Relaxed structures: amorphous SiO2/HfO2 with an oxide layer of 75% Mo and 25% Ga

Each slab has the added oxide between SiO2 below and HfO2 above. Learned potentials melted, quenched and relaxed it. DFT then relaxed only its middle, for up to 12 steps.

A slab (Ga2Hf24Mo6O117Si24), relaxed in r2SCAN:
173
Lattice="10.5 0 0 0 10.5 0 0 0 30" pbc="T T F"
O 7.487 4.775 5.095
O 4.785 4.361 5.204
O 6.222 2.207 5.367
O 9.976 4.324 5.528
O 2.153 3.563 5.564
O 9.567 6.902 5.56
Si 6.265 3.812 5.653
O 1.538 8.068 5.78
O 0.274 1.742 5.854
Si 8.825 5.439 5.858
O 9.984 9.557 5.949
O 6.051 10.086 5.927
O 8.296 1.01 6.02
Si 0.625 3.317 6.098
Si 3.409 4.463 6.087
O 2.889 5.972 6.109
O 4.306 8.141 6.184
Si 10.488 8.053 6.298
Si 9.77 0.587 6.441
Si 6.728 1.001 6.351
Si 2.859 7.511 6.548
Si 5.507 8.925 6.93
O 6.395 3.799 7.273
O 8.242 5.737 7.344
O 6.797 7.999 7.368
O 3.838 4.085 7.621
O 0.604 3.731 7.652
O 0.049 7.833 7.95
O 9.853 0.628 8.048
O 6.477 1.127 7.979
O 2.609 7.785 8.132
Si 7.15 6.618 8.161
O 4.895 9.647 8.248
Si 5.287 4.387 8.283
O 5.663 5.964 8.349
Si 5.157 0.613 8.758
O 3.848 1.576 8.775
Si 1.298 8.287 8.9
O 1.428 9.893 9.021
Si 0.636 3.451 9.245
Si 0.359 0.559 9.317
O 1.198 1.935 9.48
O 7.824 6.919 9.59
O 5.174 3.633 9.716
O 9.617 3.36 9.766
O 1.481 4.566 10.027
Si 4.232 2.413 10.137
O 5.342 1.06 10.448
O 1.185 7.672 10.362
O 10.034 0.215 10.673
O 7.706 1.944 10.704
O 7.617 4.57 10.739
Si 8.173 6.088 10.942
Si 8.564 3.294 10.973
Ga 0.949 5.967 11.034
O 3.646 8.588 10.989
O 6.995 9.723 11.019
Si 6.785 0.821 11.318
O 3.269 2.608 11.355
O 9.698 6.013 11.368
O 4.551 5.437 11.638
O 7.276 6.713 12.118
Mo 2.536 8.299 12.224
Si 10.17 10.177 12.204
O 9.236 3.246 12.445
O 2.073 6.553 12.444
O 1.125 9.504 12.357
O 8.966 9.173 12.602
Si 7.383 9.509 12.644
O 6.065 3.441 12.673
O 6.921 0.601 12.927
Si 2.8 2.496 12.944
O 1.23 2.791 13.055
Mo 4.986 4.693 13.081
O 10.023 0.874 13.249
O 3.348 1.054 13.388
Si 10.197 2.45 13.483
O 3.5 3.759 13.712
Si 7.043 6.961 13.693
O 6.611 8.548 13.667
O 3.406 8.87 13.664
O 5.762 6.027 14.148
O 8.326 6.652 14.569
O 9.857 2.776 15.025
Mo 3.357 10.477 15.028
O 0.048 9.234 15.53
O 2.113 0.903 15.745
O 4.79 0.388 15.801
O 2.82 8.916 16.13
Ga 8.46 6.156 16.265
O 7.093 4.816 16.522
O 4.647 3.505 16.568
O 9.784 4.914 16.583
Mo 1.126 9.019 16.817
Mo 9.638 3.147 16.893
O 8.275 2.025 17.212
O 0.669 2.537 17.487
Mo 5.604 4.57 17.466
O 4.66 6.069 17.528
O 8.231 7.364 17.524
O 0.725 7.447 17.583
O 0.887 10.268 18.06
O 9.168 3.607 18.83
O 6.014 3.212 18.921
O 2.907 2.887 19.203
O 2.871 8.157 19.231
O 3.039 0.415 19.276
O 6.297 0.636 19.304
Hf 1.296 1.571 19.253
O 6.339 5.64 19.261
O 6.166 8.206 19.296
Hf 7.977 1.908 19.354
O 2.765 5.633 19.365
Hf 7.9 7.018 19.38
O 9.736 0.961 19.488
O 9.8 6.117 19.474
Hf 1.189 6.909 19.525
Hf 4.525 7.011 19.574
Hf 4.559 1.759 19.664
O 8.323 8.643 20.497
O 0.839 3.214 20.554
Hf 9.691 4.483 20.685
O 0.837 8.541 20.682
Hf 6.311 9.654 20.735
Hf 2.679 4.242 20.768
Hf 2.814 9.553 20.757
Hf 9.801 9.95 20.846
O 7.932 3.19 20.928
Hf 6.26 4.377 20.856
O 4.557 3.19 21.096
O 4.531 8.494 21.086
O 1.171 0.525 21.176
O 4.585 5.761 21.22
O 7.956 5.756 21.242
O 4.587 0.491 21.267
O 7.979 0.511 21.269
O 1.052 5.667 21.267
O 2.786 4.589 22.904
O 6.289 4.586 22.902
O 9.783 4.588 22.901
O 2.79 9.839 22.908
O 6.284 9.837 22.901
O 9.785 9.837 22.904
O 2.786 1.867 23.1
O 6.284 1.865 23.101
O 9.786 1.864 23.098
O 2.787 7.117 23.098
O 6.287 7.114 23.096
O 9.787 7.116 23.098
Hf 1.036 0.754 23.389
Hf 4.535 0.752 23.39
Hf 8.034 0.753 23.386
Hf 1.036 6.004 23.386
Hf 4.536 6.002 23.384
Hf 8.035 6.002 23.385
Hf 2.786 3.34 24.488
Hf 6.285 3.34 24.489
Hf 9.785 3.34 24.486
Hf 2.788 8.588 24.49
Hf 6.287 8.589 24.486
Hf 9.786 8.589 24.489
O 1.035 2.195 24.913
O 4.534 2.193 24.915
O 8.036 2.194 24.911
O 1.033 4.636 24.859
O 4.537 4.635 24.86
O 8.036 4.637 24.862
O 1.037 7.443 24.913
O 4.537 7.441 24.911
O 8.037 7.444 24.91
O 1.035 9.885 24.864
O 4.539 9.884 24.866
O 8.033 9.886 24.861

A slab (Ga2Hf24Mo6O117Si24), relaxed in r2SCAN:
173
Lattice="10.5 0 0 0 10.5 0 0 0 30" pbc="T T F"
O 8.751 1.072 5.116
O 0.899 1.515 5.232
O 9.747 3.645 5.323
O 7.981 8.925 5.393
O 6.188 0.344 5.593
O 3.649 1.097 5.647
O 9.071 6.394 5.6
Si 9.928 2.061 5.703
Si 7.746 10.481 5.833
O 7.373 4.471 5.972
Si 8.949 4.845 6.105
Si 2.13 1.106 6.231
Si 8.864 7.868 6.275
Si 5.07 1.144 6.446
O 10.311 8.581 6.354
O 5.533 2.681 6.612
O 1.906 10.106 6.807
Si 6.373 3.944 7.122
O 9.815 1.931 7.332
O 8.029 0.079 7.439
O 2.064 2.247 7.364
O 5.334 5.141 7.463
Si 0.784 9.171 7.491
O 9.45 4.824 7.662
O 8.181 7.773 7.76
O 4.922 0.519 7.946
O 1.421 7.861 8.176
Si 9.256 0.728 8.271
O 7.304 3.575 8.416
O 10.433 10.126 8.503
O 3.167 4.187 8.613
Si 4.35 5.271 8.732
Si 2.384 2.801 8.828
O 3.718 6.763 8.811
Si 8.621 4.822 9.023
O 7.568 5.962 9.252
Si 7.863 7.566 9.302
Si 2.284 7.263 9.441
Si 4.66 0.83 9.488
O 8.59 1.518 9.563
O 3.377 1.749 9.557
Si 7.298 2.452 9.837
O 1.209 2.874 9.933
O 5.958 1.67 9.96
O 5.156 4.788 10.021
O 1.395 6.094 10.131
O 6.548 8.079 10.057
O 9.148 8.078 10.125
O 9.633 4.789 10.216
O 4.591 9.996 10.307
O 2.666 8.308 10.584
O 7.315 3.626 10.934
Si 0.26 5.541 11.167
Si 5.984 4.576 11.387
Si 3.812 9.117 11.42
Si 1.268 2.81 11.611
Si 6.414 7.629 11.656
O 6.486 6.026 11.823
Si 9.313 8.17 11.779
O 10.132 6.766 12.034
O 0.291 1.608 12.068
O 0.768 4.307 12.052
O 4.966 8.164 12.093
O 2.766 2.666 12.176
O 10.055 9.524 12.198
O 7.781 8.172 12.356
O 5.097 3.837 12.455
O 3.105 10.043 12.459
Si 10.335 0.401 13.106
Si 3.998 2.886 13.235
O 4.717 1.51 13.616
O 8.954 0.828 13.838
Ga 2.539 9.821 14.135
O 0.945 0.117 14.204
O 7.396 5.555 14.288
O 2.403 7.978 14.35
O 7.236 2.837 14.581
O 3.546 3.604 14.59
O 1.349 5.441 14.615
Ga 5.007 1.051 15.343
O 6.623 0.197 15.429
Mo 7.281 4.335 15.449
Mo 1.984 6.702 15.541
O 10.169 7.172 15.485
Mo 8.273 0.883 15.648
O 3.617 10.295 15.554
O 10.195 2.098 15.901
O 3.484 5.998 16.163
O 5.788 4.664 16.346
O 9.071 10.091 16.343
Hf 3.818 3.94 16.537
O 8.845 4.759 16.487
O 4.803 2.16 16.811
O 1.872 3.273 16.935
Mo 9.715 6.295 16.894
O 8.005 2.071 17.015
O 1.791 8.16 17.054
O 1.004 5.885 17.274
O 1.495 0.623 17.352
Mo 0.593 2.14 17.371
Hf 3.061 9.699 17.418
O 8.582 7.506 17.574
O 4.595 8.531 17.697
O 10.169 3.33 18.639
O 3.826 3.841 18.599
O 3.723 0.653 18.797
O 9.925 0.873 18.79
O 6.717 3.469 18.907
O 6.716 0.912 19.034
O 9.909 6.104 19.002
Hf 1.454 7.225 18.972
Hf 5.064 2.24 19.086
Hf 8.368 2.249 19.136
O 6.884 6.237 19.105
O 3.315 6.402 19.08
O 6.999 8.623 19.094
Hf 5.152 7.435 19.204
O 10.238 8.474 19.43
O 2.309 8.98 19.451
Mo 8.478 7.578 19.599
Hf 3.329 4.785 20.417
Hf 10.189 10.307 20.423
O 1.642 3.699 20.528
Hf 10.427 4.609 20.456
Hf 6.702 4.743 20.505
O 4.936 8.939 20.547
Hf 6.678 10.123 20.523
O 8.561 3.734 20.644
Hf 3.304 10.292 20.552
O 4.987 3.583 20.762
O 1.37 6.247 20.846
O 8.498 0.981 20.928
O 8.476 8.948 20.906
O 1.461 0.65 20.968
O 5.022 0.985 20.98
O 5.051 6.144 20.963
O 8.458 6.356 20.983
O 3.246 5.037 22.626
O 6.748 5.038 22.624
O 10.254 5.044 22.628
O 3.248 10.289 22.621
O 6.752 10.287 22.622
O 10.247 10.293 22.623
O 3.249 2.314 22.818
O 6.751 2.314 22.817
O 10.25 2.321 22.814
O 3.249 7.563 22.82
O 6.751 7.564 22.818
O 10.251 7.57 22.817
Hf 1.497 1.203 23.104
Hf 4.999 1.201 23.105
Hf 8.501 1.202 23.107
Hf 1.499 6.451 23.112
Hf 4.999 6.45 23.109
Hf 8.502 6.453 23.108
Hf 3.249 3.786 24.209
Hf 6.75 3.785 24.207
Hf 10.251 3.787 24.209
Hf 3.25 9.037 24.206
Hf 6.752 9.037 24.207
Hf 10.251 9.04 24.207
O 1.498 2.638 24.633
O 5 2.638 24.632
O 8.502 2.638 24.635
O 1.5 5.081 24.588
O 4.998 5.079 24.581
O 8.497 5.08 24.579
O 1.5 7.891 24.636
O 5 7.889 24.632
O 8.501 7.888 24.635
O 1.498 10.332 24.576
O 4.999 10.33 24.578
O 8.498 10.33 24.582

A slab (Ga2Hf24Mo6O117Si24), relaxed in r2SCAN:
173
Lattice="10.5 0 0 0 10.5 0 0 0 31" pbc="T T F"
O 8.5 3.417 5.226
O 6.526 1.433 5.745
Si 7.221 2.867 6.146
O 3.839 0.305 6.314
O 5.876 3.805 6.359
Si 9.366 3.855 6.616
Si 5.399 0.698 6.711
O 0.466 3.497 6.836
O 9.153 5.465 6.768
O 6.089 9.77 6.979
O 1.533 9.385 7.165
Si 2.679 0.043 7.462
O 8.234 2.994 7.498
O 3.312 3.668 7.459
O 7.688 7.738 7.556
O 1.906 1.447 7.694
Si 4.943 3.433 7.669
Si 1.785 3.06 7.761
O 5.182 1.82 7.901
Si 8.811 6.591 7.889
O 10.291 7.312 8.081
Si 6.584 8.789 8.146
Si 1.046 8.331 8.344
O 5.672 4.279 8.849
O 2.461 7.602 8.788
O 5.242 8.067 8.769
O 3.459 9.999 8.808
O 8.081 5.749 9.086
O 7.314 9.8 9.195
O 1.367 3.552 9.257
Si 3.756 8.474 9.34
O 0.505 9.265 9.558
Si 6.801 5.002 9.763
O 0.407 1.306 10.209
Si 1.316 2.598 10.538
O 5.967 6.13 10.585
Si 0.124 10.298 10.723
O 7.492 3.986 10.828
Si 7.555 9.747 10.82
O 2.847 2.225 10.937
O 3.697 8.388 10.959
O 9.094 10.055 11.097
O 6.754 0.481 11.486
O 7.231 8.268 11.461
O 0.649 3.45 11.723
Si 6.457 6.9 11.929
O 0.909 10.14 12.132
Si 7.647 4.154 12.441
Si 3.365 2.295 12.479
Si 3.684 7.782 12.467
O 4.743 1.532 12.631
O 2.775 6.413 12.588
Si 6.319 1.326 12.8
O 7.22 5.712 12.763
O 5.203 7.366 12.83
O 6.895 2.831 13.015
O 3.38 3.836 13.002
O 9.105 4.06 13.117
Si 10.484 3.259 13.184
O 2.287 1.53 13.37
Si 0.995 0.587 13.452
O 10.271 1.675 13.527
O 3.115 8.787 13.563
Mo 2.45 5.189 13.968
O 6.68 0.383 14.059
O 1.005 3.998 14.22
O 1.222 10.144 14.737
O 1.237 6.51 14.778
Si 2.704 9.449 14.997
O 7.256 8.437 15.085
O 3.787 0.102 15.248
O 3.526 5.279 15.241
Si 7.317 10.077 15.291
O 8.837 0.086 15.529
O 6.645 5.82 15.709
Si 6.664 7.385 16.184
O 2.554 8.422 16.232
O 6.314 3.011 16.302
O 10.161 8.621 16.283
Mo 0.617 7.176 16.397
O 1.823 2.361 16.558
O 6.461 10.365 16.65
Ga 4.68 0.36 16.718
O 9.85 5.99 16.814
O 5.274 7.88 16.807
Mo 6.43 4.522 17.049
Mo 9.783 0.083 17.203
O 9.871 1.883 17.46
O 7.618 7.424 17.581
O 4.418 1.862 17.798
O 0.791 10.169 17.943
Mo 1.095 2.765 18.035
O 1.406 7.201 17.968
O 1.477 4.491 18.127
O 7.881 4.596 18.089
O 5.048 4.901 18.072
Hf 3.336 8.023 18.329
O 4.444 9.87 18.285
O 8.543 10.023 18.3
Ga 8.853 6.168 18.434
Hf 6.325 8.864 18.54
O 1.934 1.714 19.191
Mo 5.036 1.407 19.412
O 5.098 7.505 19.359
O 6.458 0.306 19.543
O 2.936 6.504 19.729
O 5.864 2.91 19.812
O 9.935 6.362 19.837
O 10.494 3.622 19.931
O 2.646 9.075 19.882
O 9.977 1.081 20.246
O 3.041 4.049 20.239
Hf 4.614 5.347 20.215
O 7.311 8.516 20.22
Hf 1.223 5.268 20.261
O 10.119 9.139 20.272
Hf 1.179 10.445 20.447
Hf 8.38 10.41 20.567
O 6.568 5.381 20.747
O 3.972 1.218 20.809
O 7.921 1.795 21.362
Hf 10.024 2.659 21.593
Hf 6.83 3.481 21.677
O 1.277 6.753 21.688
Hf 9.961 7.74 21.726
Hf 3.119 8.012 21.666
O 1.354 1.509 21.819
Hf 2.9 2.799 21.78
Hf 6.47 7.443 21.773
O 4.539 6.508 21.86
O 4.82 3.814 22.107
O 1.293 4.083 22.113
O 4.879 9.024 22.098
O 8.603 4.112 22.208
O 8.304 6.854 22.168
O 1.49 9.348 22.16
O 8.544 9.508 22.257
O 3.134 2.89 23.813
O 6.631 2.894 23.816
O 10.137 2.898 23.811
O 3.136 8.142 23.804
O 6.635 8.146 23.808
O 10.135 8.148 23.812
O 3.137 0.169 24.007
O 6.637 0.173 24.001
O 10.137 0.174 23.999
O 3.135 5.416 24
O 6.637 5.421 24.003
O 10.134 5.425 24.01
Hf 1.382 4.306 24.295
Hf 4.885 4.301 24.294
Hf 8.386 4.308 24.297
Hf 1.386 9.556 24.291
Hf 4.887 9.555 24.291
Hf 8.387 9.557 24.291
Hf 3.136 1.639 25.397
Hf 6.637 1.639 25.397
Hf 10.137 1.641 25.393
Hf 3.136 6.889 25.388
Hf 6.636 6.892 25.392
Hf 10.136 6.895 25.397
O 1.384 0.491 25.82
O 4.889 0.492 25.818
O 8.387 0.491 25.819
O 1.382 2.933 25.769
O 4.881 2.934 25.773
O 8.388 2.933 25.767
O 1.388 5.744 25.821
O 4.886 5.743 25.814
O 8.383 5.744 25.826
O 1.388 8.185 25.763
O 4.885 8.184 25.762
O 8.385 8.186 25.765

A slab (Ga2Hf24Mo6O117Si24), relaxed in r2SCAN:
173
Lattice="10.5 0 0 0 10.5 0 0 0 30" pbc="T T F"
O 1.021 2.878 5.242
O 8.848 3.365 5.222
O 9.662 0.844 5.372
O 3.728 3.622 5.407
O 1.872 5.429 5.429
O 8.934 8.699 5.369
O 8.555 5.945 5.451
O 5.6 1.878 5.71
O 6.349 4.383 5.704
Si 10.038 2.383 5.762
Si 2.183 3.877 5.837
Si 7.954 4.515 5.968
O 3.03 7.819 6.056
Si 8.817 10.15 6.104
Si 5.149 3.364 6.155
Si 9.135 7.288 6.171
O 4.617 9.996 6.224
O 7.244 10.468 6.221
O 0.26 7.228 6.348
Si 1.817 6.752 6.384
Si 5.798 0.552 6.601
Si 4.233 8.568 6.891
O 5.679 7.827 7.086
O 10.024 2.492 7.39
O 2.139 3.711 7.458
O 8.223 7.359 7.53
O 8.171 4.303 7.583
O 9.385 9.998 7.605
O 4.959 3.397 7.783
O 2.187 6.271 7.895
O 5.723 0.973 8.183
Si 9.48 3.697 8.332
Si 6.803 7.678 8.255
O 0.044 4.913 8.434
O 3.749 8.803 8.405
O 1.15 9.013 8.403
Si 1.66 4.864 8.491
Si 10.202 9.527 8.886
Si 5.331 2.324 8.954
O 6.41 6.309 9.087
O 6.881 8.879 9.326
Si 2.469 8.923 9.402
O 10.04 0.461 9.783
O 6.549 2.951 9.755
O 9.53 3.121 9.804
O 2.272 4.448 9.895
O 9.64 8.461 9.939
O 4.31 1.809 10.119
O 2.82 10.226 10.3
Si 6.053 5.898 10.623
O 2.092 7.84 10.55
Si 9.611 1.764 10.659
O 4.556 5.284 10.797
Si 6.542 8.818 10.93
Si 4.095 0.434 10.992
O 5.423 9.979 11.14
O 7.159 4.84 11.24
Si 7.056 3.174 11.282
Si 3.07 4.787 11.257
O 8.174 1.962 11.415
O 6.008 7.356 11.352
Si 9.512 8.625 11.557
O 7.933 8.948 11.797
O 0.168 1.846 11.901
O 2.096 5.797 12.045
Si 1.517 7.271 11.978
O 10.381 7.335 12.06
O 3.147 3.604 12.306
O 10.301 9.819 12.312
O 3.752 0.918 12.504
O 6.14 2.832 12.542
Ga 4.45 2.613 12.91
Si 10.483 0.738 13.057
O 2.144 7.952 13.323
O 4.74 6.879 13.667
O 1.394 0.69 13.906
O 9.297 1.037 14.094
O 3.782 9.588 14.394
Mo 3.042 0.609 14.646
Mo 3.459 7.415 14.603
O 4.146 2.101 14.727
O 6.858 9.427 14.852
Ga 8.468 10.398 15.156
O 9.657 8.939 15.306
O 0.231 5.288 15.39
O 2.969 6.014 15.411
O 6.627 2.784 15.648
O 1.773 8.264 16.045
O 4.688 8.132 16.158
O 2.607 0.583 16.353
O 5.182 0.39 16.495
Mo 6.194 9.022 16.471
Mo 5.425 2.183 16.646
Mo 0.219 8.617 16.694
O 7.839 0.07 16.852
O 8.941 3.953 16.933
Mo 10.462 4.856 16.98
O 7.258 7.667 16.957
O 4.226 3.457 17.077
O 1.201 3.505 17.264
O 9.931 6.995 17.298
O 0.423 10.325 17.283
O 6.339 2.103 18.352
O 6.192 9.473 18.372
Hf 2.347 10.471 18.354
Hf 2.772 3.796 18.584
O 6.797 5.332 18.619
O 1.399 5.6 18.551
O 1.194 8.527 18.646
O 3.372 1.731 18.815
O 9.04 1.903 18.839
O 3.926 5.54 18.778
Hf 8.076 6.986 18.755
O 8.934 8.938 18.843
O 3.649 8.957 18.789
Hf 7.874 0.191 18.876
O 9.304 5.274 18.892
Hf 7.921 3.659 19.005
Hf 2.661 7.156 19.203
O 1.133 0.297 19.928
O 1.2 3.495 20.054
O 6.49 7.341 20.069
Hf 5.046 1.894 20.225
Hf 5.402 5.441 20.166
Hf 10.438 8.882 20.245
Hf 5.226 9.063 20.188
Hf 10.442 1.904 20.296
Hf 0.204 5.367 20.317
O 6.47 0.325 20.375
O 6.443 3.59 20.413
O 3.926 3.687 20.57
O 9.258 7.126 20.622
O 9.221 0.125 20.717
O 9.191 3.655 20.735
O 1.308 7.099 20.685
O 4.034 7.213 20.727
O 3.981 0.163 20.777
O 10.362 1.916 22.349
O 5.115 1.919 22.369
O 5.113 5.417 22.368
O 10.363 5.411 22.353
O 5.115 8.912 22.367
O 10.363 8.916 22.351
O 7.833 5.413 22.546
O 7.834 8.912 22.543
O 2.587 1.915 22.556
O 7.834 1.912 22.553
O 2.588 5.411 22.558
O 2.589 8.916 22.558
Hf 8.951 0.162 22.83
Hf 8.951 3.663 22.831
Hf 8.953 7.162 22.831
Hf 3.703 0.165 22.85
Hf 3.705 3.662 22.854
Hf 3.706 7.164 22.851
Hf 1.11 1.912 23.939
Hf 1.114 5.41 23.941
Hf 6.37 5.412 23.948
Hf 1.114 8.913 23.939
Hf 6.372 8.91 23.946
Hf 6.37 1.911 23.95
O 5.074 0.165 24.322
O 10.318 0.168 24.304
O 5.076 3.666 24.327
O 10.32 3.662 24.306
O 5.074 7.164 24.327
O 10.321 7.163 24.305
O 2.26 0.163 24.372
O 7.518 0.157 24.364
O 2.262 3.66 24.375
O 7.518 3.663 24.364
O 2.261 7.163 24.368
O 7.519 7.162 24.362

A slab (Ga2Hf24Mo6O117Si24), relaxed in r2SCAN:
173
Lattice="10.5 0 0 0 10.5 0 0 0 31" pbc="T T F"
O 0.058 4.29 5.501
O 0.013 8.662 5.493
O 9.067 2.102 5.61
O 8.322 10.027 5.572
O 1.52 6.485 5.744
O 8.272 7.332 5.767
O 2.578 8.879 5.833
O 6.614 1.457 5.891
O 2.605 4.09 5.866
O 8.034 4.657 5.963
Si 9.034 8.709 6.143
Si 8.101 0.973 6.246
Si 9.26 3.594 6.17
Si 1.323 4.971 6.241
Si 1.286 8.006 6.221
O 4.821 10.1 6.256
O 4.25 2.17 6.35
O 4.728 7.453 6.387
Si 5.319 1.043 6.746
O 4.949 4.838 6.689
Si 3.943 8.838 6.683
Si 3.852 3.66 6.779
Si 8.076 6.075 6.77
Si 5.199 6.271 7.393
O 6.773 6.34 7.654
O 9.481 3.463 7.787
O 1.049 8.034 7.834
O 9.126 8.83 7.767
O 8.233 0.871 7.869
O 1.112 4.947 7.869
O 9.29 6.03 7.852
O 5.707 0.946 8.337
O 3.523 3.583 8.339
O 3.565 8.89 8.262
Si 10.117 4.784 8.491
O 4.507 6.543 8.841
Si 10.39 8.672 8.77
Si 7.152 0.854 9.088
O 1.491 1.993 9.116
O 0.282 10.162 9.242
Si 4.041 7.914 9.516
Si 2.72 2.993 9.596
O 7.531 2.132 10.008
O 7.139 10.042 10.007
Si 0.783 0.909 10.093
O 10.03 4.791 10.066
O 10.083 7.812 10.082
O 5.426 8.154 10.326
O 3.738 2.181 10.572
O 2.179 4.133 10.617
O 2.872 7.816 10.639
O 10.072 1.681 10.822
Si 5.972 9.487 10.996
O 4.642 10.384 11.026
O 1.936 0.391 11.137
Si 8.573 2.135 11.259
Si 3.467 0.863 11.458
Si 9.605 4.868 11.625
Si 9.918 7.769 11.692
O 8.586 3.642 11.871
O 9.11 6.375 11.988
Si 2 4.474 12.189
Si 2.473 7.416 12.162
O 8.045 1.045 12.29
O 9.196 9.082 12.257
O 0.903 7.72 12.359
O 0.432 4.621 12.508
O 2.781 5.861 12.467
O 6.617 9.327 12.453
Si 8.03 10.042 12.877
O 3.57 0.979 13.08
O 2.521 3.355 13.254
O 3.349 8.233 13.299
O 0.683 1.361 13.841
Mo 2.254 1.768 14.22
O 8.158 10.26 14.426
Mo 3.652 8.906 15.021
O 5.246 9.494 15.192
O 2.574 10.265 15.178
O 7.267 2.131 15.392
O 7.465 5.033 15.498
O 7.316 7.815 15.508
O 2.301 2.303 15.885
Ga 7.661 9.593 15.959
O 3.406 7.683 16.325
Mo 7.251 6.355 16.517
O 4.816 1.961 16.612
O 9.372 9.235 16.567
O 3.863 4.676 16.796
Mo 6.572 1.98 16.91
O 7.116 0.184 17.39
O 0.654 7.348 17.445
Ga 3.933 6.292 17.526
O 5.773 6.674 17.6
Hf 3.397 3.012 17.657
O 7.096 3.459 17.76
O 1.443 3.76 17.824
O 8.369 6.538 17.887
Mo 10.439 8.825 17.909
O 1.195 10.107 17.908
O 9.232 3.946 18.932
O 3.297 1.206 19.043
O 8.918 9.194 19.198
O 6.053 1.753 19.285
Mo 0.428 3.677 19.264
O 3.539 6.25 19.324
O 0.694 1.833 19.534
O 3.984 3.638 19.497
O 6.089 8.785 19.487
Hf 6.952 6.959 19.563
Hf 7.146 0.013 19.718
O 6.311 5.096 19.732
O 0.726 8.483 19.774
Hf 7.247 3.309 19.935
O 0.813 5.444 19.912
Hf 1.951 10.44 19.863
O 8.467 1.62 20.082
O 3.198 8.836 20.317
Hf 2.043 7.058 20.391
Hf 4.295 1.937 20.732
O 8.657 6.847 20.655
Hf 4.58 5.043 21.065
O 5.553 0.239 21.187
O 0.255 3.508 21.23
O 5.654 6.957 21.195
Hf 9.607 8.667 21.197
Hf 10.01 1.614 21.34
Hf 4.929 8.831 21.341
O 0.37 10.33 21.307
O 5.809 3.262 21.453
O 7.926 9.843 21.471
O 2.853 0.723 21.596
Hf 9.864 5.399 21.559
O 8.23 3.984 21.793
O 3.287 3.593 21.928
O 0.535 7.171 21.918
O 3.083 6.382 21.998
O 8.858 1.313 22.917
O 0.941 1.712 23.044
O 3.922 9.214 23.062
O 0.718 4.955 23.184
O 8.992 6.024 23.219
O 5.575 5.238 23.335
O 9.164 8.854 23.275
O 6.48 8.612 23.416
Hf 2.369 0.061 23.616
Hf 2.083 3.407 23.581
Hf 7.067 3.719 23.602
Hf 7.509 10.458 23.684
O 6.372 1.797 23.756
Hf 1.975 6.668 23.838
O 1.517 8.637 23.952
O 3.396 1.957 24.108
Hf 7.647 7.141 24.363
Hf 10.067 1.642 24.526
O 8.7 3.138 24.648
O 3.011 4.863 24.587
Hf 9.855 4.95 24.744
Hf 4.855 8.777 24.819
O 7.577 5.213 25.05
O 3.558 7.191 25.045
Hf 10.24 8.921 24.985
O 0.887 0.193 25.137
Hf 4.865 5.451 25.15
O 8.889 0.099 25.192
Hf 4.982 1.548 25.189
O 0.663 3.331 25.169
O 0.438 6.61 25.23
O 3.66 10.34 25.349
O 6.173 10.358 25.31
O 5.944 7.163 25.583
O 5.312 3.498 25.664
O 8.706 7.899 25.756
